Relaxed structures from a DFT study of these cases:
- a single Rh adatom on bare TiN(100)
- a 2-atom Rh cluster on bare TiN(100)
- a 3-atom Rh cluster on bare TiN(100)
- a 4-atom Rh cluster on bare TiN(100)
- a 5-atom Rh cluster on bare TiN(100)
- a 6-atom Rh cluster on bare TiN(100)

They can include metastable forms and reference structures, such as a clean host or a free molecule. Learned potentials proposed many of the starting structures, and made any amorphous part.

A slab (N52RhTi52), relaxed in r2SCAN+rVV10 with the first 52 atoms held:
105
Lattice="10.77 0 0 0 10.77 0 0 0 24.9" pbc="T T F"
N 0 0 2
Ti 2.071 0.414 2
N 4.142 0.828 2
Ti 6.214 1.243 2
N 8.285 1.657 2
Ti 10.356 2.071 2
N 1.657 2.485 2
Ti 3.728 2.9 2
N 5.799 3.314 2
Ti 7.87 3.728 2
N 9.942 4.142 2
Ti 1.243 4.556 2
N 3.314 4.971 2
Ti 5.385 5.385 2
N 7.456 5.799 2
Ti 9.527 6.214 2
N 0.828 6.628 2
Ti 2.9 7.042 2
N 4.971 7.456 2
Ti 7.042 7.87 2
N 9.113 8.285 2
Ti 0.414 8.699 2
N 2.485 9.113 2
Ti 4.556 9.527 2
N 6.628 9.942 2
Ti 8.699 10.356 2
Ti 0 0 4.112
N 2.071 0.414 4.112
Ti 4.142 0.828 4.112
N 6.214 1.243 4.112
Ti 8.285 1.657 4.112
N 10.356 2.071 4.112
Ti 1.657 2.485 4.112
N 3.728 2.9 4.112
Ti 5.799 3.314 4.112
N 7.87 3.728 4.112
Ti 9.942 4.142 4.112
N 1.243 4.556 4.112
Ti 3.314 4.971 4.112
N 5.385 5.385 4.112
Ti 7.456 5.799 4.112
N 9.527 6.214 4.112
Ti 0.828 6.628 4.112
N 2.9 7.042 4.112
Ti 4.971 7.456 4.112
N 7.042 7.87 4.112
Ti 9.113 8.285 4.112
N 0.414 8.699 4.112
Ti 2.485 9.113 4.112
N 4.556 9.527 4.112
Ti 6.628 9.942 4.112
N 8.699 10.356 4.112
Ti 2.074 0.416 6.215
N 4.144 0.829 6.239
Ti 6.222 1.237 6.234
Ti 10.35 2.062 6.234
N 1.656 2.485 6.241
Ti 3.728 2.903 6.224
N 5.8 3.313 6.241
Ti 7.869 3.731 6.215
N 9.943 4.141 6.239
Ti 1.246 4.557 6.224
N 3.314 4.971 6.237
Ti 5.382 5.384 6.225
N 7.455 5.8 6.239
Ti 9.529 6.21 6.216
N 0.828 6.629 6.241
Ti 2.9 7.039 6.224
N 4.971 7.457 6.241
Ti 7.048 7.879 6.234
Ti 0.406 8.705 6.234
N 2.484 9.112 6.239
Ti 4.553 9.526 6.216
Ti 8.699 10.356 6.197
N 0.003 0.001 6.266
N 8.283 1.66 6.266
N 9.114 8.282 6.265
N 6.625 9.94 6.265
Ti 4.138 0.832 8.234
Ti 1.655 2.49 8.236
Ti 5.795 3.312 8.236
Ti 9.945 4.147 8.233
Ti 3.314 4.971 8.235
Ti 7.453 5.795 8.234
Ti 0.833 6.63 8.236
Ti 4.973 7.452 8.236
Ti 2.49 9.109 8.234
N 8.697 10.353 8.209
Ti 0.031 0.003 8.302
Ti 8.281 1.688 8.302
Ti 9.116 8.254 8.298
Ti 6.597 9.938 8.298
N 2.067 0.415 8.396
N 6.199 1.252 8.374
N 10.365 2.086 8.373
N 3.729 2.902 8.391
N 7.87 3.724 8.396
N 1.245 4.556 8.39
N 5.383 5.386 8.391
N 9.528 6.217 8.396
N 2.899 7.04 8.39
N 7.033 7.857 8.376
N 0.428 8.69 8.375
N 4.56 9.527 8.396
Rh 8.712 10.379 10.118

A slab (N52RhTi52), relaxed in r2SCAN+rVV10 with the first 52 atoms held:
105
Lattice="10.77 0 0 0 10.77 0 0 0 24.9" pbc="T T F"
N 0 0 2
Ti 2.071 0.414 2
N 4.142 0.828 2
Ti 6.214 1.243 2
N 8.285 1.657 2
Ti 10.356 2.071 2
N 1.657 2.485 2
Ti 3.728 2.9 2
N 5.799 3.314 2
Ti 7.87 3.728 2
N 9.942 4.142 2
Ti 1.243 4.556 2
N 3.314 4.971 2
Ti 5.385 5.385 2
N 7.456 5.799 2
Ti 9.527 6.214 2
N 0.828 6.628 2
Ti 2.9 7.042 2
N 4.971 7.456 2
Ti 7.042 7.87 2
N 9.113 8.285 2
Ti 0.414 8.699 2
N 2.485 9.113 2
Ti 4.556 9.527 2
N 6.628 9.942 2
Ti 8.699 10.356 2
Ti 0 0 4.112
N 2.071 0.414 4.112
Ti 4.142 0.828 4.112
N 6.214 1.243 4.112
Ti 8.285 1.657 4.112
N 10.356 2.071 4.112
Ti 1.657 2.485 4.112
N 3.728 2.9 4.112
Ti 5.799 3.314 4.112
N 7.87 3.728 4.112
Ti 9.942 4.142 4.112
N 1.243 4.556 4.112
Ti 3.314 4.971 4.112
N 5.385 5.385 4.112
Ti 7.456 5.799 4.112
N 9.527 6.214 4.112
Ti 0.828 6.628 4.112
N 2.9 7.042 4.112
Ti 4.971 7.456 4.112
N 7.042 7.87 4.112
Ti 9.113 8.285 4.112
N 0.414 8.699 4.112
Ti 2.485 9.113 4.112
N 4.556 9.527 4.112
Ti 6.628 9.942 4.112
N 8.699 10.356 4.112
N 10.768 -0.001 6.24
Ti 2.07 0.418 6.223
N 4.143 0.827 6.239
Ti 6.211 1.245 6.212
N 8.285 1.657 6.239
Ti 10.359 2.072 6.224
N 1.657 2.486 6.236
Ti 3.726 2.9 6.225
N 5.798 3.316 6.24
Ti 7.872 3.726 6.222
N 9.942 4.142 6.241
Ti 1.243 4.554 6.226
N 3.314 4.971 6.24
Ti 5.388 5.397 6.234
Ti 9.522 6.217 6.235
N 0.828 6.627 6.239
Ti 2.896 7.04 6.213
Ti 7.037 7.873 6.202
Ti 0.415 8.699 6.221
N 2.486 9.114 6.238
Ti 4.569 9.519 6.231
Ti 8.689 10.349 6.233
N 7.458 5.797 6.257
N 4.968 7.455 6.272
N 9.115 8.285 6.257
N 6.627 9.944 6.272
Ti 10.769 0.003 8.235
Ti 4.135 0.828 8.233
Ti 8.289 1.664 8.235
Ti 1.658 2.485 8.235
Ti 5.796 3.311 8.234
Ti 9.946 4.143 8.238
Ti 3.316 4.964 8.237
Ti 0.832 6.625 8.235
N 7.073 7.849 8.224
Ti 2.476 9.118 8.231
Ti 7.466 5.768 8.276
Ti 4.937 7.449 8.326
Ti 9.146 8.281 8.276
Ti 6.628 9.976 8.327
N 2.071 0.417 8.389
N 6.213 1.235 8.394
N 10.358 2.07 8.39
N 3.726 2.901 8.393
N 7.872 3.725 8.4
N 1.242 4.555 8.392
N 5.378 5.371 8.375
N 9.538 6.207 8.385
N 2.907 7.043 8.394
N 0.416 8.7 8.4
N 4.532 9.543 8.358
N 8.708 10.368 8.374
Rh 6.806 8.031 10.118

A slab (N52RhTi52), relaxed in RPBE with the first 52 atoms held:
105
Lattice="10.77 0 0 0 10.77 0 0 0 24.9" pbc="T T F"
N 0 0 2
Ti 2.071 0.414 2
N 4.142 0.828 2
Ti 6.214 1.243 2
N 8.285 1.657 2
Ti 10.356 2.071 2
N 1.657 2.485 2
Ti 3.728 2.9 2
N 5.799 3.314 2
Ti 7.87 3.728 2
N 9.942 4.142 2
Ti 1.243 4.556 2
N 3.314 4.971 2
Ti 5.385 5.385 2
N 7.456 5.799 2
Ti 9.527 6.214 2
N 0.828 6.628 2
Ti 2.9 7.042 2
N 4.971 7.456 2
Ti 7.042 7.87 2
N 9.113 8.285 2
Ti 0.414 8.699 2
N 2.485 9.113 2
Ti 4.556 9.527 2
N 6.628 9.942 2
Ti 8.699 10.356 2
Ti 0 0 4.112
N 2.071 0.414 4.112
Ti 4.142 0.828 4.112
N 6.214 1.243 4.112
Ti 8.285 1.657 4.112
N 10.356 2.071 4.112
Ti 1.657 2.485 4.112
N 3.728 2.9 4.112
Ti 5.799 3.314 4.112
N 7.87 3.728 4.112
Ti 9.942 4.142 4.112
N 1.243 4.556 4.112
Ti 3.314 4.971 4.112
N 5.385 5.385 4.112
Ti 7.456 5.799 4.112
N 9.527 6.214 4.112
Ti 0.828 6.628 4.112
N 2.9 7.042 4.112
Ti 4.971 7.456 4.112
N 7.042 7.87 4.112
Ti 9.113 8.285 4.112
N 0.414 8.699 4.112
Ti 2.485 9.113 4.112
N 4.556 9.527 4.112
Ti 6.628 9.942 4.112
N 8.699 10.356 4.112
Ti 8.699 10.356 6.241
N 0.001 0.001 6.308
Ti 2.074 0.416 6.26
N 4.143 0.829 6.276
Ti 6.221 1.238 6.281
N 8.284 1.658 6.309
Ti 10.351 2.064 6.28
N 1.656 2.485 6.279
Ti 3.728 2.902 6.27
N 5.799 3.313 6.279
Ti 7.869 3.731 6.26
N 9.942 4.141 6.276
Ti 1.246 4.557 6.27
N 3.314 4.971 6.275
Ti 5.382 5.384 6.27
N 7.455 5.8 6.277
Ti 9.529 6.211 6.261
N 0.828 6.628 6.279
Ti 2.9 7.039 6.27
N 4.971 7.456 6.279
Ti 7.046 7.877 6.281
N 9.114 8.284 6.307
Ti 0.407 8.704 6.281
N 2.485 9.112 6.277
Ti 4.554 9.526 6.261
N 6.627 9.941 6.307
Ti 4.137 0.832 8.3
Ti 1.657 2.49 8.303
Ti 5.794 3.314 8.303
Ti 9.946 4.148 8.3
Ti 3.314 4.971 8.303
Ti 7.452 5.794 8.3
Ti 0.833 6.628 8.303
Ti 4.971 7.451 8.303
Ti 2.491 9.109 8.3
N 8.698 10.353 8.303
Ti 0.032 0.003 8.373
Ti 8.28 1.689 8.373
Ti 9.117 8.253 8.368
Ti 6.596 9.937 8.369
N 2.069 0.415 8.486
N 6.199 1.252 8.46
N 10.366 2.087 8.458
N 3.729 2.902 8.48
N 7.87 3.726 8.486
N 1.245 4.556 8.48
N 5.383 5.386 8.48
N 9.528 6.215 8.487
N 2.899 7.04 8.48
N 7.032 7.856 8.461
N 0.429 8.689 8.46
N 4.558 9.527 8.487
Rh 8.709 10.375 10.241

A slab (N52RhTi52), relaxed in PBEsol with the first 52 atoms held:
105
Lattice="10.77 0 0 0 10.77 0 0 0 24.9" pbc="T T F"
N 0 0 2
Ti 2.071 0.414 2
N 4.142 0.828 2
Ti 6.214 1.243 2
N 8.285 1.657 2
Ti 10.356 2.071 2
N 1.657 2.485 2
Ti 3.728 2.9 2
N 5.799 3.314 2
Ti 7.87 3.728 2
N 9.942 4.142 2
Ti 1.243 4.556 2
N 3.314 4.971 2
Ti 5.385 5.385 2
N 7.456 5.799 2
Ti 9.527 6.214 2
N 0.828 6.628 2
Ti 2.9 7.042 2
N 4.971 7.456 2
Ti 7.042 7.87 2
N 9.113 8.285 2
Ti 0.414 8.699 2
N 2.485 9.113 2
Ti 4.556 9.527 2
N 6.628 9.942 2
Ti 8.699 10.356 2
Ti 0 0 4.112
N 2.071 0.414 4.112
Ti 4.142 0.828 4.112
N 6.214 1.243 4.112
Ti 8.285 1.657 4.112
N 10.356 2.071 4.112
Ti 1.657 2.485 4.112
N 3.728 2.9 4.112
Ti 5.799 3.314 4.112
N 7.87 3.728 4.112
Ti 9.942 4.142 4.112
N 1.243 4.556 4.112
Ti 3.314 4.971 4.112
N 5.385 5.385 4.112
Ti 7.456 5.799 4.112
N 9.527 6.214 4.112
Ti 0.828 6.628 4.112
N 2.9 7.042 4.112
Ti 4.971 7.456 4.112
N 7.042 7.87 4.112
Ti 9.113 8.285 4.112
N 0.414 8.699 4.112
Ti 2.485 9.113 4.112
N 4.556 9.527 4.112
Ti 6.628 9.942 4.112
N 8.699 10.356 4.112
N 0.003 0.001 6.246
Ti 2.075 0.416 6.196
N 4.144 0.83 6.219
Ti 6.222 1.238 6.213
N 8.284 1.66 6.246
Ti 10.351 2.063 6.212
N 1.656 2.485 6.221
Ti 3.727 2.903 6.203
N 5.8 3.313 6.221
Ti 7.869 3.732 6.195
N 9.943 4.141 6.219
Ti 1.246 4.558 6.203
N 3.314 4.971 6.217
Ti 5.382 5.384 6.204
N 7.455 5.8 6.219
Ti 9.529 6.21 6.196
N 0.828 6.629 6.221
Ti 2.901 7.039 6.203
N 4.971 7.456 6.221
Ti 7.047 7.878 6.213
N 9.114 8.281 6.244
Ti 0.406 8.704 6.213
N 2.484 9.112 6.219
Ti 4.553 9.526 6.196
N 6.625 9.94 6.244
Ti 8.699 10.356 6.185
Ti 4.138 0.833 8.197
Ti 1.655 2.49 8.199
Ti 5.794 3.312 8.199
Ti 9.946 4.147 8.196
Ti 3.314 4.971 8.198
Ti 7.452 5.795 8.197
Ti 0.833 6.629 8.199
Ti 4.972 7.451 8.2
Ti 2.49 9.109 8.197
N 8.697 10.353 8.182
Ti 0.034 0.004 8.26
N 6.199 1.252 8.345
Ti 8.28 1.691 8.26
N 10.366 2.087 8.344
N 7.033 7.856 8.346
Ti 9.117 8.251 8.256
N 0.429 8.689 8.345
Ti 6.594 9.937 8.256
N 2.068 0.415 8.363
N 3.729 2.902 8.358
N 7.87 3.725 8.363
N 1.245 4.556 8.358
N 5.383 5.386 8.358
N 9.528 6.216 8.363
N 2.899 7.04 8.358
N 4.559 9.527 8.363
Rh 8.712 10.377 10.07

A slab (N52Rh2Ti52, net moment 0.6 μB), relaxed in r2SCAN+rVV10 with the first 52 atoms held:
106
Lattice="10.77 0 0 0 10.77 0 0 0 24.9" pbc="T T F"
N 0 0 2
Ti 2.071 0.414 2
N 4.142 0.828 2
Ti 6.214 1.243 2
N 8.285 1.657 2
Ti 10.356 2.071 2
N 1.657 2.485 2
Ti 3.728 2.9 2
N 5.799 3.314 2
Ti 7.87 3.728 2
N 9.942 4.142 2
Ti 1.243 4.556 2
N 3.314 4.971 2
Ti 5.385 5.385 2
N 7.456 5.799 2
Ti 9.527 6.214 2
N 0.828 6.628 2
Ti 2.9 7.042 2
N 4.971 7.456 2
Ti 7.042 7.87 2
N 9.113 8.285 2
Ti 0.414 8.699 2
N 2.485 9.113 2
Ti 4.556 9.527 2
N 6.628 9.942 2
Ti 8.699 10.356 2
Ti 0 0 4.112
N 2.071 0.414 4.112
Ti 4.142 0.828 4.112
N 6.214 1.243 4.112
Ti 8.285 1.657 4.112
N 10.356 2.071 4.112
Ti 1.657 2.485 4.112
N 3.728 2.9 4.112
Ti 5.799 3.314 4.112
N 7.87 3.728 4.112
Ti 9.942 4.142 4.112
N 1.243 4.556 4.112
Ti 3.314 4.971 4.112
N 5.385 5.385 4.112
Ti 7.456 5.799 4.112
N 9.527 6.214 4.112
Ti 0.828 6.628 4.112
N 2.9 7.042 4.112
Ti 4.971 7.456 4.112
N 7.042 7.87 4.112
Ti 9.113 8.285 4.112
N 0.414 8.699 4.112
Ti 2.485 9.113 4.112
N 4.556 9.527 4.112
Ti 6.628 9.942 4.112
N 8.699 10.356 4.112
N -0.001 0 6.237
Ti 2.068 0.419 6.222
N 4.142 0.828 6.241
Ti 6.213 1.243 6.211
N 8.285 1.658 6.241
Ti 10.359 2.066 6.222
N 1.657 2.485 6.237
Ti 3.73 2.905 6.228
Ti 7.863 3.733 6.213
N 9.941 4.142 6.239
Ti 1.242 4.552 6.218
Ti 5.394 5.402 6.228
Ti 9.522 6.222 6.215
N 0.829 6.628 6.242
Ti 2.905 7.033 6.215
Ti 7.032 7.854 6.228
Ti 0.415 8.704 6.218
N 2.486 9.114 6.239
Ti 4.564 9.523 6.213
Ti 8.697 10.35 6.228
N 5.798 3.312 6.257
N 3.312 4.969 6.258
N 7.463 5.795 6.286
N 4.964 7.46 6.285
N 9.114 8.286 6.258
N 6.629 9.944 6.257
Ti 0 0.006 8.235
Ti 4.136 0.826 8.234
Ti 8.291 1.659 8.234
Ti 1.657 2.48 8.235
Ti 9.956 4.136 8.231
N 5.359 5.345 8.22
Ti 0.829 6.628 8.233
N 7.067 7.909 8.22
Ti 2.471 9.119 8.231
Ti 5.788 3.277 8.285
Ti 3.284 4.95 8.288
Ti 9.143 8.305 8.289
Ti 6.638 9.978 8.286
N 2.07 0.416 8.387
N 6.213 1.243 8.4
N 10.357 2.069 8.387
N 3.716 2.883 8.373
N 7.887 3.727 8.368
N 1.241 4.553 8.396
Ti 7.505 5.765 8.395
N 9.535 6.201 8.368
N 2.892 7.054 8.368
Ti 4.922 7.491 8.396
N 0.416 8.703 8.396
N 4.54 9.529 8.368
N 8.711 10.372 8.372
Rh 5.482 5.544 10.127
Rh 6.953 7.726 10.128

A slab (N52Rh2Ti52, net moment 0.6 μB), relaxed in r2SCAN+rVV10 with the first 52 atoms held:
106
Lattice="10.77 0 0 0 10.77 0 0 0 24.9" pbc="T T F"
N 0 0 2
Ti 2.071 0.414 2
N 4.142 0.828 2
Ti 6.214 1.243 2
N 8.285 1.657 2
Ti 10.356 2.071 2
N 1.657 2.485 2
Ti 3.728 2.9 2
N 5.799 3.314 2
Ti 7.87 3.728 2
N 9.942 4.142 2
Ti 1.243 4.556 2
N 3.314 4.971 2
Ti 5.385 5.385 2
N 7.456 5.799 2
Ti 9.527 6.214 2
N 0.828 6.628 2
Ti 2.9 7.042 2
N 4.971 7.456 2
Ti 7.042 7.87 2
N 9.113 8.285 2
Ti 0.414 8.699 2
N 2.485 9.113 2
Ti 4.556 9.527 2
N 6.628 9.942 2
Ti 8.699 10.356 2
Ti 0 0 4.112
N 2.071 0.414 4.112
Ti 4.142 0.828 4.112
N 6.214 1.243 4.112
Ti 8.285 1.657 4.112
N 10.356 2.071 4.112
Ti 1.657 2.485 4.112
N 3.728 2.9 4.112
Ti 5.799 3.314 4.112
N 7.87 3.728 4.112
Ti 9.942 4.142 4.112
N 1.243 4.556 4.112
Ti 3.314 4.971 4.112
N 5.385 5.385 4.112
Ti 7.456 5.799 4.112
N 9.527 6.214 4.112
Ti 0.828 6.628 4.112
N 2.9 7.042 4.112
Ti 4.971 7.456 4.112
N 7.042 7.87 4.112
Ti 9.113 8.285 4.112
N 0.414 8.699 4.112
Ti 2.485 9.113 4.112
N 4.556 9.527 4.112
Ti 6.628 9.942 4.112
N 8.699 10.356 4.112
N 0.001 0.001 6.242
Ti 2.074 0.41 6.222
N 4.144 0.829 6.237
Ti 6.216 1.25 6.229
Ti 10.348 2.075 6.213
N 1.657 2.485 6.239
Ti 3.727 2.895 6.217
Ti 7.88 3.744 6.223
Ti 1.238 4.564 6.217
N 3.313 4.971 6.242
Ti 5.389 5.376 6.215
Ti 9.518 6.197 6.231
Ti 2.9 7.047 6.219
N 4.971 7.457 6.239
Ti 7.05 7.865 6.214
Ti 0.413 8.695 6.229
N 2.485 9.113 6.236
Ti 4.554 9.532 6.221
N 6.628 9.941 6.241
Ti 8.699 10.355 6.21
N 8.284 1.655 6.259
N 5.798 3.312 6.259
N 9.949 4.139 6.285
N 7.449 5.803 6.285
N 0.83 6.63 6.256
N 9.114 8.287 6.256
Ti 0.008 0.004 8.235
Ti 4.144 0.823 8.235
Ti 1.672 2.479 8.232
N 7.851 3.701 8.217
Ti 3.313 4.972 8.233
N 9.561 6.263 8.227
Ti 4.957 7.463 8.231
Ti 2.487 9.12 8.235
Ti 6.621 9.941 8.234
Ti 8.277 1.617 8.293
Ti 5.766 3.294 8.293
Ti 0.856 6.65 8.281
Ti 9.126 8.319 8.28
N 2.072 0.412 8.387
N 6.201 1.225 8.371
N 10.373 2.069 8.367
N 3.727 2.897 8.397
Ti 9.988 4.105 8.394
N 1.25 4.545 8.37
N 5.377 5.398 8.368
Ti 7.405 5.829 8.394
N 2.903 7.046 8.396
N 7.026 7.871 8.369
N 0.426 8.714 8.375
N 4.556 9.529 8.387
N 8.699 10.358 8.4
Rh 7.904 3.773 10.131
Rh 9.361 5.968 10.123

A slab (N52Rh2Ti52, net moment 2 μB), relaxed in r2SCAN+rVV10 with the first 52 atoms held:
106
Lattice="10.77 0 0 0 10.77 0 0 0 24.9" pbc="T T F"
N 0 0 2
Ti 2.071 0.414 2
N 4.142 0.828 2
Ti 6.214 1.243 2
N 8.285 1.657 2
Ti 10.356 2.071 2
N 1.657 2.485 2
Ti 3.728 2.9 2
N 5.799 3.314 2
Ti 7.87 3.728 2
N 9.942 4.142 2
Ti 1.243 4.556 2
N 3.314 4.971 2
Ti 5.385 5.385 2
N 7.456 5.799 2
Ti 9.527 6.214 2
N 0.828 6.628 2
Ti 2.9 7.042 2
N 4.971 7.456 2
Ti 7.042 7.87 2
N 9.113 8.285 2
Ti 0.414 8.699 2
N 2.485 9.113 2
Ti 4.556 9.527 2
N 6.628 9.942 2
Ti 8.699 10.356 2
Ti 0 0 4.112
N 2.071 0.414 4.112
Ti 4.142 0.828 4.112
N 6.214 1.243 4.112
Ti 8.285 1.657 4.112
N 10.356 2.071 4.112
Ti 1.657 2.485 4.112
N 3.728 2.9 4.112
Ti 5.799 3.314 4.112
N 7.87 3.728 4.112
Ti 9.942 4.142 4.112
N 1.243 4.556 4.112
Ti 3.314 4.971 4.112
N 5.385 5.385 4.112
Ti 7.456 5.799 4.112
N 9.527 6.214 4.112
Ti 0.828 6.628 4.112
N 2.9 7.042 4.112
Ti 4.971 7.456 4.112
N 7.042 7.87 4.112
Ti 9.113 8.285 4.112
N 0.414 8.699 4.112
Ti 2.485 9.113 4.112
N 4.556 9.527 4.112
Ti 6.628 9.942 4.112
N 8.699 10.356 4.112
Ti 2.073 0.413 6.211
Ti 6.215 1.243 6.217
N 8.286 1.658 6.241
Ti 10.363 2.066 6.234
Ti 3.723 2.889 6.233
N 5.799 3.313 6.242
Ti 7.87 3.729 6.228
N 9.943 4.141 6.242
Ti 1.242 4.561 6.217
N 3.315 4.969 6.241
Ti 5.387 5.385 6.227
N 7.456 5.799 6.238
Ti 9.526 6.213 6.228
N 0.828 6.63 6.241
Ti 2.901 7.04 6.216
N 4.97 7.457 6.242
Ti 7.042 7.868 6.227
N 9.114 8.286 6.242
Ti 0.422 8.707 6.232
Ti 4.546 9.536 6.23
N 6.626 9.94 6.24
Ti 8.695 10.355 6.216
N 4.147 0.83 6.269
N 1.655 2.491 6.265
N 2.487 9.108 6.267
N 10.764 10.768 6.264
N 2.056 0.424 8.16
Ti 8.286 1.658 8.237
Ti 5.799 3.315 8.237
Ti 9.941 4.142 8.239
Ti 3.316 4.97 8.236
Ti 7.456 5.799 8.237
Ti 0.827 6.629 8.237
Ti 4.973 7.455 8.237
Ti 9.112 8.283 8.237
Ti 6.628 9.94 8.234
Ti 4.15 0.831 8.341
Ti 1.654 2.498 8.314
Ti 2.487 9.104 8.334
Ti 10.756 10.768 8.312
N 6.205 1.241 8.391
N 10.344 2.078 8.377
N 3.737 2.915 8.369
N 7.872 3.729 8.39
N 1.244 4.551 8.392
N 5.386 5.384 8.39
N 9.527 6.214 8.389
N 2.899 7.051 8.392
N 7.041 7.869 8.389
N 0.405 8.685 8.369
N 4.576 9.515 8.358
N 8.704 10.356 8.391
Rh 2.171 0.341 10.124
Rh 2.489 0.083 12.457

A slab (N52Rh2Ti52), relaxed in RPBE with the first 52 atoms held:
106
Lattice="10.77 0 0 0 10.77 0 0 0 24.9" pbc="T T F"
N 0 0 2
Ti 2.071 0.414 2
N 4.142 0.828 2
Ti 6.214 1.243 2
N 8.285 1.657 2
Ti 10.356 2.071 2
N 1.657 2.485 2
Ti 3.728 2.9 2
N 5.799 3.314 2
Ti 7.87 3.728 2
N 9.942 4.142 2
Ti 1.243 4.556 2
N 3.314 4.971 2
Ti 5.385 5.385 2
N 7.456 5.799 2
Ti 9.527 6.214 2
N 0.828 6.628 2
Ti 2.9 7.042 2
N 4.971 7.456 2
Ti 7.042 7.87 2
N 9.113 8.285 2
Ti 0.414 8.699 2
N 2.485 9.113 2
Ti 4.556 9.527 2
N 6.628 9.942 2
Ti 8.699 10.356 2
Ti 0 0 4.112
N 2.071 0.414 4.112
Ti 4.142 0.828 4.112
N 6.214 1.243 4.112
Ti 8.285 1.657 4.112
N 10.356 2.071 4.112
Ti 1.657 2.485 4.112
N 3.728 2.9 4.112
Ti 5.799 3.314 4.112
N 7.87 3.728 4.112
Ti 9.942 4.142 4.112
N 1.243 4.556 4.112
Ti 3.314 4.971 4.112
N 5.385 5.385 4.112
Ti 7.456 5.799 4.112
N 9.527 6.214 4.112
Ti 0.828 6.628 4.112
N 2.9 7.042 4.112
Ti 4.971 7.456 4.112
N 7.042 7.87 4.112
Ti 9.113 8.285 4.112
N 0.414 8.699 4.112
Ti 2.485 9.113 4.112
N 4.556 9.527 4.112
Ti 6.628 9.942 4.112
N 8.699 10.356 4.112
N -0.001 0 6.274
Ti 2.069 0.419 6.267
N 4.142 0.828 6.278
Ti 6.213 1.243 6.254
N 8.285 1.658 6.278
Ti 10.358 2.067 6.267
N 1.657 2.485 6.274
Ti 3.729 2.905 6.274
N 5.799 3.313 6.295
Ti 7.864 3.733 6.257
N 9.942 4.142 6.276
Ti 1.243 4.552 6.263
N 3.314 4.97 6.296
Ti 5.394 5.4 6.273
N 7.462 5.796 6.333
Ti 9.522 6.221 6.26
N 0.829 6.628 6.279
Ti 2.905 7.035 6.26
N 4.965 7.459 6.333
Ti 7.033 7.855 6.273
N 9.113 8.286 6.296
Ti 0.414 8.704 6.263
N 2.485 9.114 6.276
Ti 4.563 9.522 6.257
N 6.628 9.942 6.296
Ti 8.698 10.35 6.274
Ti 0 0.006 8.302
Ti 4.135 0.827 8.3
Ti 8.292 1.659 8.3
Ti 1.656 2.479 8.302
Ti 9.956 4.135 8.298
N 5.361 5.347 8.316
Ti 0.829 6.628 8.299
N 7.066 7.907 8.317
Ti 2.47 9.12 8.298
Ti 5.79 3.275 8.35
Ti 3.281 4.95 8.354
Ti 9.146 8.305 8.354
Ti 6.637 9.981 8.351
N 2.07 0.417 8.477
N 6.213 1.243 8.491
N 10.357 2.069 8.477
N 3.716 2.883 8.461
N 7.887 3.724 8.457
N 1.239 4.553 8.487
Ti 7.505 5.765 8.477
N 9.537 6.201 8.457
N 2.89 7.054 8.457
Ti 4.922 7.491 8.477
N 0.418 8.703 8.487
N 4.539 9.531 8.456
N 8.711 10.372 8.461
Rh 5.469 5.521 10.253
Rh 6.965 7.747 10.255

A slab (N52Rh2Ti52), relaxed in PBEsol with the first 52 atoms held:
106
Lattice="10.77 0 0 0 10.77 0 0 0 24.9" pbc="T T F"
N 0 0 2
Ti 2.071 0.414 2
N 4.142 0.828 2
Ti 6.214 1.243 2
N 8.285 1.657 2
Ti 10.356 2.071 2
N 1.657 2.485 2
Ti 3.728 2.9 2
N 5.799 3.314 2
Ti 7.87 3.728 2
N 9.942 4.142 2
Ti 1.243 4.556 2
N 3.314 4.971 2
Ti 5.385 5.385 2
N 7.456 5.799 2
Ti 9.527 6.214 2
N 0.828 6.628 2
Ti 2.9 7.042 2
N 4.971 7.456 2
Ti 7.042 7.87 2
N 9.113 8.285 2
Ti 0.414 8.699 2
N 2.485 9.113 2
Ti 4.556 9.527 2
N 6.628 9.942 2
Ti 8.699 10.356 2
Ti 0 0 4.112
N 2.071 0.414 4.112
Ti 4.142 0.828 4.112
N 6.214 1.243 4.112
Ti 8.285 1.657 4.112
N 10.356 2.071 4.112
Ti 1.657 2.485 4.112
N 3.728 2.9 4.112
Ti 5.799 3.314 4.112
N 7.87 3.728 4.112
Ti 9.942 4.142 4.112
N 1.243 4.556 4.112
Ti 3.314 4.971 4.112
N 5.385 5.385 4.112
Ti 7.456 5.799 4.112
N 9.527 6.214 4.112
Ti 0.828 6.628 4.112
N 2.9 7.042 4.112
Ti 4.971 7.456 4.112
N 7.042 7.87 4.112
Ti 9.113 8.285 4.112
N 0.414 8.699 4.112
Ti 2.485 9.113 4.112
N 4.556 9.527 4.112
Ti 6.628 9.942 4.112
N 8.699 10.356 4.112
N -0.001 0 6.217
Ti 2.068 0.42 6.201
N 4.141 0.829 6.221
Ti 6.213 1.243 6.192
N 8.285 1.657 6.221
Ti 10.359 2.066 6.201
N 1.658 2.486 6.217
Ti 3.73 2.905 6.208
N 5.798 3.312 6.235
Ti 7.863 3.732 6.193
N 9.941 4.141 6.219
Ti 1.243 4.552 6.198
N 3.313 4.969 6.236
Ti 5.394 5.401 6.212
Ti 9.524 6.221 6.196
N 0.829 6.628 6.221
Ti 2.903 7.034 6.196
Ti 7.033 7.855 6.211
N 9.114 8.286 6.236
Ti 0.414 8.703 6.198
N 2.485 9.114 6.219
Ti 4.564 9.524 6.193
N 6.629 9.943 6.235
Ti 8.697 10.35 6.209
N 7.463 5.795 6.267
N 4.963 7.46 6.267
Ti -0.001 0.005 8.199
Ti 4.135 0.827 8.198
Ti 8.292 1.659 8.198
Ti 1.657 2.48 8.199
Ti 5.79 3.274 8.241
Ti 9.956 4.135 8.195
Ti 3.28 4.95 8.244
N 5.356 5.34 8.199
Ti 0.828 6.628 8.196
N 7.07 7.914 8.199
Ti 9.147 8.305 8.245
Ti 2.471 9.12 8.195
Ti 6.637 9.982 8.242
N 3.716 2.883 8.346
N 7.889 3.724 8.339
Ti 7.512 5.761 8.342
N 9.538 6.201 8.34
N 2.889 7.055 8.34
Ti 4.916 7.495 8.342
N 4.538 9.532 8.339
N 8.711 10.372 8.346
N 2.07 0.417 8.355
N 6.213 1.243 8.368
N 10.357 2.069 8.355
N 1.238 4.552 8.364
N 0.418 8.704 8.364
Rh 5.493 5.556 10.081
Rh 6.941 7.712 10.081
